Relaxed surfaces of AlPdF5 (C2/c)

Miller indices refer to the conventional cell with roughly a = 7.0 Å, b = 7.6 Å, c = 7.0 Å, beta = 119.0°. A slab's termination, or an adsorbate's site, needn't be the most stable one. Unless it was free, the lattice is the bulk crystal's, which may come from another functional.

A (001) slab with CO added as an adsorbate (8 Al, 1 C, 40 F, 1 O and 8 Pd atoms), relaxed in r2SCAN with the first 41 atoms held:
58
Lattice="7.2432 0 0 0 7.6031 0 0 0 26.6989" pbc="T T F"
F 2.76 7.47 5.963
F 0.029 0.095 6.555
F 3.507 3.997 6.745
F 5.534 5.43 6.923
F 5.219 2.192 7.129
F 1.779 1.892 7.194
Al 1.679 0.045 7.276
Pd 5.253 7.589 7.286
Pd 1.584 3.86 7.377
Al 5.117 3.867 7.521
F 1.47 5.833 7.564
F 6.876 3.724 8.197
F 3.299 7.567 8.33
F 0.92 0.297 8.932
F 4.506 4.144 9.11
F 5.657 7.428 9.445
F 2.019 3.531 9.89
F 0.272 5.835 10.232
F 3.992 2.063 10.363
Al 7.241 7.564 10.425
Pd 3.607 7.584 10.491
Pd 7.24 3.768 10.566
F 6.929 1.68 10.661
Al 3.601 3.762 10.686
F 3.319 5.499 10.833
F 1.557 0.11 11.422
F 5.233 3.956 11.512
F 6.264 7.192 11.905
F 2.883 3.391 12.29
F 3.913 0.152 12.683
F 0.346 3.91 12.773
F 5.828 1.694 13.366
F 2.217 5.478 13.539
Al 5.545 7.56 13.51
Pd 1.906 7.566 13.629
Pd 5.539 3.778 13.705
Al 1.905 3.76 13.771
F 5.154 5.86 13.831
F 1.631 2.029 13.961
F 7.128 7.327 14.306
F 3.489 3.622 14.751
F 4.622 0.347 15.076
F 0.962 4.104 15.249
F 5.842 3.705 15.927
F 2.235 7.472 15.949
F 0.473 2.01 16.601
Al 3.988 0.058 16.65
Pd 0.282 0.042 16.789
Al 0.214 3.828 16.892
Pd 3.85 3.765 16.976
F 0.008 5.677 16.979
F 3.904 6.009 17.077
F 3.484 1.563 17.294
F 5.601 0.246 17.431
F 1.833 3.957 17.622
F 6.609 3.588 18.357
C 4.384 3.807 18.952
O 4.442 3.835 20.074

A (001) slab (8 Al, 40 F and 8 Pd atoms), relaxed in r2SCAN with the first 41 atoms held:
56
Lattice="7.2432 0 0 0 7.6031 0 0 0 26.6989" pbc="T T F"
F 2.76 7.47 5.963
F 0.029 0.095 6.555
F 3.507 3.997 6.745
F 5.534 5.43 6.923
F 5.219 2.192 7.129
F 1.779 1.892 7.194
Al 1.679 0.045 7.276
Pd 5.253 7.589 7.286
Pd 1.584 3.86 7.377
Al 5.117 3.867 7.521
F 1.47 5.833 7.564
F 6.876 3.724 8.197
F 3.299 7.567 8.33
F 0.92 0.297 8.932
F 4.506 4.144 9.11
F 5.657 7.428 9.445
F 2.019 3.531 9.89
F 0.272 5.835 10.232
F 3.992 2.063 10.363
Al 7.241 7.564 10.425
Pd 3.607 7.584 10.491
Pd 7.24 3.768 10.566
F 6.929 1.68 10.661
Al 3.601 3.762 10.686
F 3.319 5.499 10.833
F 1.557 0.11 11.422
F 5.233 3.956 11.512
F 6.264 7.192 11.905
F 2.883 3.391 12.29
F 3.913 0.152 12.683
F 0.346 3.91 12.773
F 5.828 1.694 13.366
F 2.217 5.478 13.539
Al 5.545 7.56 13.51
Pd 1.906 7.566 13.629
Pd 5.539 3.778 13.705
Al 1.905 3.76 13.771
F 5.154 5.86 13.831
F 1.631 2.029 13.961
F 7.128 7.327 14.306
F 3.489 3.622 14.751
F 4.638 0.339 15.084
F 0.981 4.093 15.263
F 5.848 3.755 15.864
F 2.269 7.522 15.999
F 0.439 2.028 16.638
Al 4.029 0.062 16.674
Pd 0.32 0.056 16.822
Al 0.224 3.844 16.919
Pd 3.895 3.783 16.91
F 0.118 5.691 16.997
F 3.929 5.989 17.062
F 3.609 1.623 17.276
F 5.639 0.194 17.45
F 1.875 3.899 17.638
F 6.383 3.667 18.231
